Relaxed structures from a DFT study of Si on Pd's site paired with one Pd vacancy in Pd2Si (P-62m)

They can include metastable forms and reference structures, such as a clean host or a free molecule. Learned potentials proposed many of the starting structures, and made any amorphous part.

A periodic cell (88 Pd and 46 Si atoms), relaxed in r2SCAN:
134
Lattice="0 -11.2088 0 9.7071 5.6044 0 0 0 17.506" pbc="T T T"
Pd 0.824 -9.712 0.018
Pd 4.328 -7.059 0.035
Pd 7.897 -5.779 0.039
Pd 4.023 -4.07 0.001
Si 6.455 -3.704 0.017
Pd 4.775 -0.156 0.013
Pd 7.195 1.66 0.014
Si 3.199 1.826 0.003
Si 0.003 -7.454 0.069
Pd 1.557 -5.628 0.05
Pd 7.345 -1.473 0.063
Pd 2.499 -0.139 1.609
Pd 8.854 3.261 1.648
Si 6.511 3.752 1.613
Pd 2.09 -7.818 1.747
Si 0.05 -0.065 1.673
Pd 8.978 0.149 1.737
Si 3.271 -5.521 1.806
Pd 8.362 -3.499 1.752
Pd 2.043 -3.292 1.759
Si 6.436 -0.002 1.763
Pd 4.894 2.021 1.757
Pd 5.702 -5.227 1.858
Pd 5.192 -2.34 1.907
Pd 0.842 -9.735 3.424
Si 0.038 -7.469 3.425
Pd 7.235 1.665 3.449
Si 3.193 -9.347 3.542
Pd 4.214 -7.04 3.507
Pd 7.954 -5.78 3.454
Pd 1.54 -5.569 3.46
Si 0.043 -3.708 3.541
Si 6.516 -3.68 3.514
Si 3.278 -1.977 3.498
Pd 0.93 -1.423 3.528
Pd 7.393 -1.435 3.475
Pd 4.722 -0.084 3.498
Si 6.445 -7.436 4.428
Pd 5.72 -5.268 5.145
Pd 5.198 -2.319 5.114
Si 0.02 -11.192 5.231
Pd 1.97 -7.791 5.195
Si 3.257 -5.519 5.157
Pd 8.402 -3.457 5.174
Pd 2.129 -3.355 5.158
Si 6.462 -0.002 5.203
Pd 8.997 0.123 5.204
Pd 2.55 0.126 5.274
Pd 5.004 2.064 5.261
Pd 8.635 3.301 5.288
Si 0.003 -7.437 6.913
Pd 4.133 -7.054 6.932
Pd 1.541 -5.594 6.935
Pd 7.341 -1.48 6.919
Pd 0.798 -9.686 6.985
Si 3.204 -9.341 7.023
Pd 7.959 -5.643 6.962
Pd 4.068 -4.113 7.024
Si 6.465 -3.719 7.023
Pd 0.905 -1.458 7.014
Pd 4.773 -0.094 6.993
Pd 7.278 1.5 7.007
Si 0.005 -3.75 7.069
Si 3.239 -1.888 7.052
Si 6.458 3.722 7.293
Pd 1.988 -7.807 8.713
Si 3.228 -5.624 8.738
Si 9.69 -5.571 8.731
Pd 8.383 -3.398 8.738
Si 6.477 -0.044 8.739
Pd 9.018 -0.019 8.717
Pd 2.55 0.101 8.732
Pd 5.093 2.148 8.736
Pd 8.491 3.394 8.744
Pd 5.764 -5.557 8.769
Pd 1.922 -3.435 8.751
Pd 5.286 -2.253 8.767
Pd 0.824 -9.703 10.485
Si 3.213 -9.346 10.494
Si 0.002 -7.469 10.509
Si 6.464 -7.465 10.453
Pd 4.099 -7.083 10.532
Pd 1.521 -5.64 10.489
Pd 7.99 -5.615 10.518
Pd 4.051 -4.106 10.511
Si 0.006 -3.747 10.456
Si 6.481 -3.707 10.51
Si 3.231 -1.868 10.49
Pd 0.883 -1.447 10.472
Pd 7.37 -1.45 10.539
Pd 4.765 -0.044 10.504
Pd 7.299 1.502 10.467
Pd 1.855 -3.435 12.239
Pd 2.537 0.072 12.245
Pd 8.539 3.352 12.234
Si 0.016 -11.183 12.266
Pd 1.938 -7.807 12.292
Si 3.182 -5.594 12.27
Pd 5.764 -5.46 12.261
Pd 8.455 -3.405 12.296
Pd 5.282 -2.245 12.266
Si 6.494 0.02 12.277
Pd 9.023 0.11 12.276
Pd 5.118 2.13 12.252
Si 6.469 -7.449 13.518
Si 3.213 -9.344 13.946
Si 6.493 -3.695 13.949
Si 3.212 -1.857 13.946
Pd 4.151 -7.062 14.005
Pd 7.993 -5.677 14.035
Pd 3.993 -4.08 13.987
Si 0.009 -3.726 13.99
Pd 0.889 -1.436 13.997
Pd 7.393 -1.436 14.015
Pd 4.749 -0.068 14.005
Pd 0.852 -9.734 14.097
Si 0.024 -7.487 14.111
Pd 1.51 -5.617 14.074
Pd 7.274 1.569 14.081
Pd 5.766 -5.305 15.726
Pd 5.318 -2.297 15.73
Pd 2.084 -7.825 15.816
Si 3.242 -5.586 15.787
Pd 8.372 -3.459 15.801
Si 6.457 -0.04 15.787
Pd 8.983 0.078 15.833
Pd 4.917 2.032 15.761
Pd 1.877 -3.344 15.854
Pd 2.491 -0.117 15.89
Si 0.02 -0.038 15.856
Pd 8.793 3.295 15.869
Si 6.492 3.732 16.301
Si 0.059 -3.785 17.497
Si 3.092 -1.883 17.47

A periodic cell (96 Pd and 48 Si atoms), relaxed in r2SCAN:
144
Lattice="6.4714 -11.2088 0 -6.4714 -11.2088 0 0 0 -14.0048" pbc="T T T"
Pd -0.691 -16.813 -12.254
Pd 1.963 -14.61 -12.254
Pd -1.272 -13.412 -12.254
Pd -3.927 -11.209 -12.254
Si 0 -11.209 -12.254
Pd 2.544 -11.209 -12.254
Pd -1.272 -9.005 -12.254
Pd 5.199 -9.005 -12.254
Pd -4.508 -7.808 -12.254
Pd 1.964 -7.808 -12.254
Si -3.236 -5.604 -12.254
Pd -0.691 -5.604 -12.254
Si 3.236 -5.604 -12.254
Pd 1.964 -3.401 -12.254
Pd -1.272 -2.204 -12.254
Si 0 0 -12.254
Si 0 -18.681 -10.504
Pd 1.52 -16.813 -10.504
Pd -2.378 -15.327 -10.504
Si 0 -14.945 -10.504
Si -3.236 -13.077 -10.504
Si 3.236 -13.077 -10.504
Pd 0.858 -12.695 -10.504
Pd -1.716 -11.209 -10.504
Pd 4.755 -11.209 -10.504
Pd -5.613 -9.723 -10.504
Pd 0.858 -9.723 -10.504
Si -3.236 -9.341 -10.504
Si 3.236 -9.341 -10.504
Si 0 -7.472 -10.504
Pd -2.378 -7.091 -10.504
Pd 4.094 -7.091 -10.504
Pd 1.52 -5.604 -10.504
Pd -2.378 -4.118 -10.504
Si 0 -3.736 -10.504
Pd 0.858 -1.486 -10.504
Pd -0.691 -16.813 -8.753
Pd 1.963 -14.61 -8.753
Pd -1.272 -13.412 -8.753
Pd -3.927 -11.209 -8.753
Si 0 -11.209 -8.753
Pd 2.544 -11.209 -8.753
Pd -1.272 -9.005 -8.753
Pd 5.199 -9.005 -8.753
Pd -4.508 -7.808 -8.753
Pd 1.964 -7.808 -8.753
Si -3.236 -5.604 -8.753
Pd -0.691 -5.604 -8.753
Si 3.236 -5.604 -8.753
Pd 1.964 -3.401 -8.753
Pd -1.272 -2.204 -8.753
Si 0 0 -8.753
Si 0 -18.681 -7.002
Pd 1.52 -16.813 -7.002
Pd -2.378 -15.327 -7.002
Si 0 -14.945 -7.002
Si -3.236 -13.077 -7.002
Si 3.236 -13.077 -7.002
Pd 0.858 -12.695 -7.002
Pd -1.716 -11.209 -7.002
Pd 4.755 -11.209 -7.002
Pd -5.613 -9.723 -7.002
Pd 0.858 -9.723 -7.002
Si -3.236 -9.341 -7.002
Si 3.236 -9.341 -7.002
Si 0 -7.472 -7.002
Pd -2.378 -7.091 -7.002
Pd 4.094 -7.091 -7.002
Pd 1.52 -5.604 -7.002
Pd -2.378 -4.118 -7.002
Si 0 -3.736 -7.002
Pd 0.858 -1.486 -7.002
Pd -0.691 -16.813 -5.252
Pd 1.963 -14.61 -5.252
Pd -1.272 -13.412 -5.252
Pd -3.927 -11.209 -5.252
Si 0 -11.209 -5.252
Pd 2.544 -11.209 -5.252
Pd -1.272 -9.005 -5.252
Pd 5.199 -9.005 -5.252
Pd -4.508 -7.808 -5.252
Pd 1.964 -7.808 -5.252
Si -3.236 -5.604 -5.252
Pd -0.691 -5.604 -5.252
Si 3.236 -5.604 -5.252
Pd 1.964 -3.401 -5.252
Pd -1.272 -2.204 -5.252
Si 0 0 -5.252
Si 0 -18.681 -3.501
Pd 1.52 -16.813 -3.501
Pd -2.378 -15.327 -3.501
Si 0 -14.945 -3.501
Si -3.236 -13.077 -3.501
Si 3.236 -13.077 -3.501
Pd 0.858 -12.695 -3.501
Pd -1.716 -11.209 -3.501
Pd 4.755 -11.209 -3.501
Pd -5.613 -9.723 -3.501
Pd 0.858 -9.723 -3.501
Si -3.236 -9.341 -3.501
Si 3.236 -9.341 -3.501
Si 0 -7.472 -3.501
Pd -2.378 -7.091 -3.501
Pd 4.094 -7.091 -3.501
Pd 1.52 -5.604 -3.501
Pd -2.378 -4.118 -3.501
Si 0 -3.736 -3.501
Pd 0.858 -1.486 -3.501
Pd -0.691 -16.813 -1.751
Pd 1.963 -14.61 -1.751
Pd -1.272 -13.412 -1.751
Pd -3.927 -11.209 -1.751
Si 0 -11.209 -1.751
Pd 2.544 -11.209 -1.751
Pd -1.272 -9.005 -1.751
Pd 5.199 -9.005 -1.751
Pd -4.508 -7.808 -1.751
Pd 1.964 -7.808 -1.751
Si -3.236 -5.604 -1.751
Pd -0.691 -5.604 -1.751
Si 3.236 -5.604 -1.751
Pd 1.964 -3.401 -1.751
Pd -1.272 -2.204 -1.751
Si 0 0 -1.751
Si 0 -18.681 0
Pd 1.52 -16.813 0
Pd -2.378 -15.327 0
Si 0 -14.945 0
Si -3.236 -13.077 0
Si 3.236 -13.077 0
Pd 0.858 -12.695 0
Pd -1.716 -11.209 0
Pd 4.755 -11.209 0
Pd -5.613 -9.723 0
Pd 0.858 -9.723 0
Si -3.236 -9.341 0
Si 3.236 -9.341 0
Si 0 -7.472 0
Pd -2.378 -7.091 0
Pd 4.094 -7.091 0
Pd 1.52 -5.604 0
Pd -2.378 -4.118 0
Si 0 -3.736 0
Pd 0.858 -1.486 0

A periodic cell (94 Pd and 49 Si atoms), relaxed in r2SCAN:
143
Lattice="6.4714 -11.2088 0 -6.4714 -11.2088 0 0 0 -14.0048" pbc="T T T"
Pd 0.821 -20.934 -13.983
Si -0.018 -18.699 -13.986
Pd -2.366 -18.279 -13.982
Pd -2.419 -15.285 -13.975
Si -3.203 -13.034 -13.951
Pd 0.891 -12.663 -13.971
Pd 4.731 -11.25 -13.991
Si -3.249 -9.337 -13.998
Pd -2.359 -7.087 -13.974
Pd 1.513 -5.667 -13.996
Pd -1.685 -11.18 -13.941
Pd 1.726 -14.751 -12.265
Pd 1.856 -3.457 -12.265
Pd -1.064 -2.298 -12.29
Pd -0.713 -16.763 -12.245
Pd -1.221 -13.37 -12.186
Si -6.466 -11.209 -12.233
Pd -3.893 -11.125 -12.226
Si 0.033 -11.125 -12.171
Pd 2.473 -10.862 -12.193
Pd 5.145 -9.055 -12.21
Pd -1.101 -8.951 -12.155
Pd -4.433 -7.873 -12.24
Pd 1.956 -7.891 -12.173
Si -3.239 -5.627 -12.226
Si 3.209 -5.605 -12.242
Pd -0.729 -5.491 -12.226
Si 3.206 -13.04 -11.533
Pd 0.822 -20.933 -10.49
Si -0.037 -18.715 -10.495
Pd -2.383 -18.271 -10.473
Pd 1.509 -16.921 -10.51
Pd -2.438 -15.283 -10.498
Pd 3.954 -15.16 -10.5
Si -0.056 -14.954 -10.534
Si -3.182 -13.022 -10.468
Pd -5.531 -12.659 -10.52
Pd 1.025 -12.628 -10.469
Pd 4.65 -11.35 -10.468
Pd -1.656 -11.129 -10.451
Si -3.221 -9.311 -10.505
Si 3.191 -9.28 -10.513
Si 0.071 -7.562 -10.535
Pd -2.314 -7.073 -10.466
Pd 1.501 -5.669 -10.488
Si 0.003 -3.759 -10.537
Pd -0.706 -16.751 -8.755
Si 3.224 -16.817 -8.755
Pd 1.646 -14.792 -8.754
Pd -1.177 -13.387 -8.755
Si 3.181 -13.009 -8.758
Si -6.458 -11.225 -8.755
Pd -3.899 -11.133 -8.755
Si 0.058 -11.1 -8.755
Pd 2.406 -10.747 -8.755
Pd 5.131 -9.082 -8.755
Pd -0.889 -8.917 -8.755
Pd -4.411 -7.886 -8.755
Pd 1.894 -7.934 -8.755
Si 3.203 -5.58 -8.755
Pd -0.748 -5.384 -8.755
Pd 1.85 -3.447 -8.755
Pd -1.003 -2.329 -8.754
Pd -1.656 -11.129 -7.059
Pd 0.822 -20.933 -7.019
Si -0.037 -18.715 -7.014
Pd -2.384 -18.271 -7.037
Pd 1.509 -16.92 -6.999
Pd -2.438 -15.283 -7.011
Pd 3.955 -15.162 -7.009
Si -0.056 -14.954 -6.975
Si -3.182 -13.022 -7.043
Pd -5.531 -12.659 -6.989
Pd 1.024 -12.627 -7.04
Pd 4.652 -11.349 -7.041
Si -3.221 -9.312 -7.004
Si 3.19 -9.28 -6.996
Si 0.071 -7.562 -6.975
Pd -2.314 -7.074 -7.044
Pd 1.501 -5.67 -7.021
Si 0.003 -3.76 -6.971
Si 3.207 -13.041 -5.984
Pd -1.101 -8.951 -5.354
Pd -0.714 -16.763 -5.264
Pd -1.223 -13.369 -5.324
Si -6.466 -11.209 -5.276
Pd -3.893 -11.126 -5.284
Si 0.033 -11.125 -5.339
Pd 2.473 -10.864 -5.317
Pd 5.146 -9.054 -5.299
Pd -4.433 -7.874 -5.269
Pd 1.956 -7.891 -5.337
Si -3.238 -5.628 -5.284
Si 3.209 -5.606 -5.268
Pd -0.729 -5.493 -5.283
Pd 1.728 -14.75 -5.244
Pd 1.856 -3.457 -5.244
Pd -1.066 -2.297 -5.22
Si -3.203 -13.034 -3.558
Pd -1.685 -11.18 -3.568
Pd 0.821 -20.934 -3.527
Si -0.018 -18.699 -3.523
Pd -2.366 -18.279 -3.527
Pd 1.509 -16.887 -3.495
Pd -2.42 -15.285 -3.534
Pd 4.035 -15.307 -3.498
Si -0.049 -14.946 -3.478
Pd -5.545 -12.652 -3.485
Pd 0.89 -12.663 -3.539
Pd 4.731 -11.249 -3.519
Pd 0.82 -9.702 -3.462
Si -3.249 -9.338 -3.511
Si 3.234 -9.309 -3.455
Si -0.015 -7.484 -3.47
Pd -2.359 -7.087 -3.535
Pd 1.513 -5.667 -3.513
Si 0.029 -3.762 -3.456
Si 3.226 -13.087 -3.219
Pd -1.268 -20.215 -1.752
Si -3.234 -16.798 -1.752
Pd -0.72 -16.715 -1.753
Pd 1.842 -14.678 -1.753
Pd -1.3 -13.367 -1.752
Si -6.45 -11.191 -1.752
Si -0.044 -11.215 -1.752
Pd -3.88 -11.122 -1.752
Pd 2.521 -11.141 -1.753
Pd -1.35 -9.024 -1.752
Pd -4.471 -7.865 -1.752
Pd 2.036 -7.827 -1.752
Si -3.25 -5.648 -1.752
Pd -0.714 -5.598 -1.752
Pd 1.909 -3.446 -1.752
Pd -1.167 -2.242 -1.753
Si 3.226 -13.087 -0.29
Si 3.234 -9.309 -0.05
Pd 1.509 -16.887 -0.01
Pd 4.035 -15.306 -0.006
Si -0.049 -14.946 -0.028
Pd -5.545 -12.652 -0.02
Pd 0.82 -9.702 -0.043
Si -0.015 -7.484 -0.035
Si 0.029 -3.762 -0.049

A periodic cell (94 Pd and 49 Si atoms), relaxed in r2SCAN:
143
Lattice="6.4714 -11.2088 0 -6.4714 -11.2088 0 0 0 -14.0048" pbc="T T T"
Pd 1.506 -16.733 -13.981
Si -3.242 -13.078 -13.97
Pd 4.726 -11.152 -13.976
Pd 0.921 -9.752 -13.968
Pd -2.414 -7.114 -13.959
Pd -2.366 -4.131 -13.974
Si -0.009 -3.721 -13.986
Pd 0.837 -1.485 -13.975
Pd -2.369 -15.324 -13.928
Pd -1.682 -11.227 -13.923
Si -3.201 -9.367 -13.948
Pd -1.048 -20.084 -12.288
Pd 1.864 -18.976 -12.276
Pd -0.749 -16.98 -12.214
Si 3.219 -16.798 -12.243
Pd -4.509 -14.604 -12.22
Pd 5.15 -13.359 -12.229
Pd 2.46 -11.55 -12.151
Pd -3.906 -11.263 -12.231
Si 0.049 -11.257 -12.162
Si -6.456 -11.194 -12.241
Pd -1.161 -9.005 -12.189
Pd 1.704 -7.657 -12.232
Pd -0.679 -5.647 -12.229
Si 3.19 -5.624 -12.214
Pd 1.96 -14.508 -12.135
Pd -1.08 -13.455 -12.134
Si 3.215 -9.37 -11.604
Si -0.012 -18.668 -10.499
Pd 1.5 -16.777 -10.52
Pd -2.354 -15.357 -10.527
Si 0.048 -14.9 -10.529
Si -3.213 -13.094 -10.516
Si 3.257 -13.127 -10.501
Pd -1.667 -11.236 -10.493
Pd 4.696 -11.048 -10.517
Pd -5.549 -9.746 -10.5
Si -3.207 -9.369 -10.519
Si -0.068 -7.451 -10.463
Pd -2.461 -7.118 -10.515
Pd -2.34 -4.15 -10.484
Si 0.006 -3.725 -10.458
Pd 0.836 -1.481 -10.498
Pd 1.065 -9.672 -10.379
Pd 3.928 -7.276 -10.423
Pd 1.514 -5.592 -10.395
Pd 1.927 -14.512 -8.885
Pd -1.062 -13.493 -8.875
Si 3.049 -9.161 -8.87
Si 0.007 -22.401 -8.758
Pd -0.726 -16.915 -8.766
Si -3.209 -16.779 -8.76
Si 3.184 -16.813 -8.761
Pd -4.431 -14.542 -8.761
Pd 5.142 -13.327 -8.77
Pd 2.511 -11.559 -8.835
Pd -3.896 -11.262 -8.768
Si 0.05 -11.303 -8.829
Pd -1.21 -8.993 -8.779
Pd -1.057 -20.111 -8.722
Pd 1.83 -18.95 -8.743
Pd -0.729 -5.732 -8.747
Pd 1.043 -9.66 -7.2
Pd -1.668 -11.227 -7.075
Pd 1.519 -5.599 -7.105
Si -0.005 -3.736 -7.053
Si 0.022 -18.65 -6.965
Pd 1.507 -16.729 -7.003
Pd -2.364 -15.316 -7.013
Si -3.245 -13.068 -6.996
Si 3.246 -13.084 -6.967
Pd 0.834 -12.707 -6.981
Pd 4.723 -11.115 -6.994
Pd -5.537 -9.753 -6.989
Si -3.197 -9.375 -7.032
Si -0.053 -7.461 -7.047
Pd 3.996 -7.165 -7.044
Pd -2.459 -7.117 -7.008
Pd -2.371 -4.122 -7.049
Pd 0.832 -1.483 -7.02
Si -0.018 -14.924 -6.949
Si 3.261 -9.327 -6.274
Pd -0.727 -16.865 -5.278
Si 3.236 -16.798 -5.261
Pd -1.319 -13.38 -5.261
Pd 5.186 -13.395 -5.27
Pd -3.889 -11.264 -5.267
Si -6.438 -11.211 -5.257
Si 0.002 -11.19 -5.288
Pd -1.173 -9.001 -5.341
Pd 1.783 -7.702 -5.275
Pd -0.687 -5.673 -5.292
Si 3.19 -5.6 -5.287
Pd 1.936 -3.406 -5.283
Pd -1.086 -20.119 -5.225
Pd 1.884 -18.969 -5.235
Pd 2.045 -14.558 -5.235
Pd 2.51 -11.341 -5.225
Si 0.025 -18.649 -3.462
Pd 1.512 -16.757 -3.502
Pd -2.385 -15.335 -3.54
Si -0.027 -14.934 -3.519
Si -3.233 -13.069 -3.519
Si 3.251 -13.111 -3.477
Pd 0.812 -12.711 -3.486
Pd -1.692 -11.178 -3.521
Pd 4.758 -11.176 -3.51
Pd -5.552 -9.755 -3.471
Pd 0.873 -9.725 -3.498
Si -3.216 -9.352 -3.499
Si -0.039 -7.463 -3.484
Pd -2.406 -7.119 -3.529
Pd 4.049 -7.104 -3.504
Pd 1.509 -5.562 -3.485
Pd -2.329 -4.149 -3.5
Si 0.009 -3.725 -3.504
Pd 0.846 -1.487 -3.509
Si 3.225 -9.34 -3.395
Pd -1.176 -20.172 -1.758
Pd 2.044 -14.572 -1.759
Pd 2.532 -11.293 -1.766
Pd 1.863 -7.745 -1.756
Pd 1.918 -18.955 -1.746
Si -3.236 -16.766 -1.743
Pd -0.72 -16.789 -1.738
Pd -4.46 -14.56 -1.742
Pd -1.347 -13.399 -1.743
Pd -3.877 -11.295 -1.735
Si -6.452 -11.229 -1.74
Si -0.033 -11.211 -1.735
Pd -1.284 -9.027 -1.712
Pd -0.716 -5.691 -1.74
Si -3.235 -5.609 -1.741
Pd -1.266 -2.194 -1.732
Si 3.232 -9.327 -0.381
Si 0.018 -18.644 -0.063
Si -0.023 -14.921 -0.017
Si 3.234 -13.098 -0.039
Pd 0.828 -12.709 -0.028
Pd -5.549 -9.753 -0.035
Si -0.038 -7.472 -0.034
Pd 4.024 -7.116 -0.007
Pd 1.51 -5.547 -0.021

A periodic cell (94 Pd and 49 Si atoms), relaxed in r2SCAN:
143
Lattice="6.4714 -11.2088 0 -6.4714 -11.2088 0 0 0 -14.0048" pbc="T T T"
Pd 1.51 -16.769 -13.977
Si -0.023 -14.944 -13.996
Si -3.23 -13.077 -13.963
Pd -5.613 -12.684 -13.958
Pd -1.705 -11.177 -13.972
Pd 4.762 -11.155 -13.997
Si -3.234 -9.35 -14
Pd -2.416 -7.117 -13.978
Pd 4.05 -7.119 -14.002
Si 0.025 -3.72 -13.987
Pd -2.375 -15.356 -13.947
Pd 2.049 -14.549 -12.277
Pd -1.313 -13.384 -12.258
Pd 2.526 -11.407 -12.274
Si -3.219 -5.601 -12.253
Si 0.013 -22.371 -12.224
Pd -1.068 -20.089 -12.232
Pd 1.888 -19.001 -12.238
Pd -0.742 -16.959 -12.192
Pd 5.144 -13.345 -12.243
Pd -3.926 -11.168 -12.227
Si 0.017 -11.194 -12.232
Pd -1.142 -8.966 -12.204
Pd 1.794 -7.693 -12.224
Pd -0.661 -5.696 -12.23
Si 3.204 -5.65 -12.204
Pd 1.941 -3.426 -12.228
Si 3.251 -9.346 -11.33
Si -0.017 -14.945 -10.557
Si 0.03 -18.639 -10.465
Pd 1.534 -16.729 -10.53
Pd -2.369 -15.343 -10.536
Si -3.231 -13.065 -10.539
Si 3.258 -13.1 -10.53
Pd 0.803 -12.725 -10.513
Pd -1.697 -11.177 -10.503
Pd 4.728 -11.075 -10.458
Si -3.251 -9.348 -10.474
Si -0.039 -7.47 -10.455
Pd -2.445 -7.114 -10.498
Pd -2.318 -4.136 -10.51
Si 0.027 -3.742 -10.476
Pd 0.845 -1.484 -10.524
Pd 0.851 -20.929 -10.398
Pd 1.037 -9.675 -10.366
Pd 1.538 -5.617 -10.396
Pd 4.04 -7.286 -10.289
Pd 1.826 -18.901 -8.754
Pd -0.686 -16.824 -8.755
Si 3.225 -16.78 -8.754
Si -3.194 -16.745 -8.754
Pd -4.442 -14.543 -8.754
Pd 2.056 -14.54 -8.753
Pd -1.332 -13.416 -8.754
Pd 5.182 -13.371 -8.754
Pd 2.559 -11.499 -8.752
Pd -3.901 -11.271 -8.754
Si -0.008 -11.241 -8.754
Si 3.3 -9.225 -8.763
Pd -1.2 -8.979 -8.755
Pd -0.709 -5.721 -8.753
Si 0.011 -0.038 -8.754
Pd 4.041 -7.285 -7.222
Pd 0.85 -20.929 -7.109
Pd 1.031 -9.677 -7.139
Si -0.039 -7.47 -7.051
Pd 1.539 -5.618 -7.11
Si 0.029 -18.64 -7.041
Pd 1.534 -16.73 -6.978
Pd -2.368 -15.343 -6.972
Si -0.017 -14.945 -6.951
Si -3.231 -13.065 -6.969
Si 3.258 -13.101 -6.974
Pd 0.803 -12.725 -6.992
Pd -1.697 -11.177 -7.005
Pd 4.731 -11.081 -7.048
Si -3.252 -9.348 -7.035
Pd -2.445 -7.114 -7.009
Pd -2.318 -4.136 -6.997
Si 0.027 -3.742 -7.032
Pd 0.845 -1.485 -6.983
Si 3.25 -9.348 -6.201
Si 0.013 -22.372 -5.283
Pd -1.074 -20.092 -5.276
Pd 1.888 -19.001 -5.269
Pd -0.742 -16.959 -5.316
Pd 5.146 -13.348 -5.263
Pd -3.926 -11.168 -5.281
Si 0.016 -11.194 -5.275
Pd -1.144 -8.966 -5.302
Pd 1.801 -7.697 -5.284
Pd -0.661 -5.697 -5.278
Si 3.205 -5.651 -5.304
Si -3.219 -5.601 -5.255
Pd 1.942 -3.426 -5.279
Pd 2.049 -14.55 -5.23
Pd -1.314 -13.384 -5.25
Pd 2.526 -11.401 -5.233
Pd -2.374 -15.357 -3.56
Si 0.013 -18.652 -3.458
Pd 1.51 -16.769 -3.53
Si -0.023 -14.944 -3.511
Si -3.23 -13.077 -3.544
Si 3.258 -13.107 -3.451
Pd -5.613 -12.684 -3.549
Pd 0.812 -12.719 -3.468
Pd -1.706 -11.177 -3.534
Pd 4.762 -11.157 -3.51
Pd -5.58 -9.735 -3.47
Pd 0.899 -9.736 -3.5
Si -3.234 -9.35 -3.507
Si -0.029 -7.469 -3.469
Pd -2.416 -7.118 -3.529
Pd 4.051 -7.118 -3.505
Pd 1.522 -5.57 -3.481
Pd -2.318 -4.147 -3.503
Si 0.026 -3.721 -3.521
Si 3.236 -9.339 -3.308
Pd -1.202 -20.176 -1.752
Pd 1.916 -18.956 -1.751
Si -3.227 -16.775 -1.751
Pd -0.709 -16.794 -1.751
Pd -4.457 -14.553 -1.752
Pd 2.043 -14.595 -1.751
Pd -1.375 -13.399 -1.751
Pd -3.899 -11.277 -1.751
Pd 2.544 -11.294 -1.752
Si -6.442 -11.235 -1.751
Si -0.037 -11.214 -1.751
Pd -1.274 -9.011 -1.751
Pd 1.896 -7.761 -1.752
Pd -0.702 -5.707 -1.752
Si -3.236 -5.613 -1.751
Pd -1.231 -2.196 -1.751
Si 3.236 -9.339 -0.208
Si 3.258 -13.107 -0.053
Si 0.013 -18.652 -0.046
Pd 0.812 -12.719 -0.036
Pd -5.579 -9.735 -0.034
Pd 0.901 -9.736 -0.002
Si -0.029 -7.469 -0.036
Pd 1.522 -5.569 -0.024
Pd -2.318 -4.147 0.001
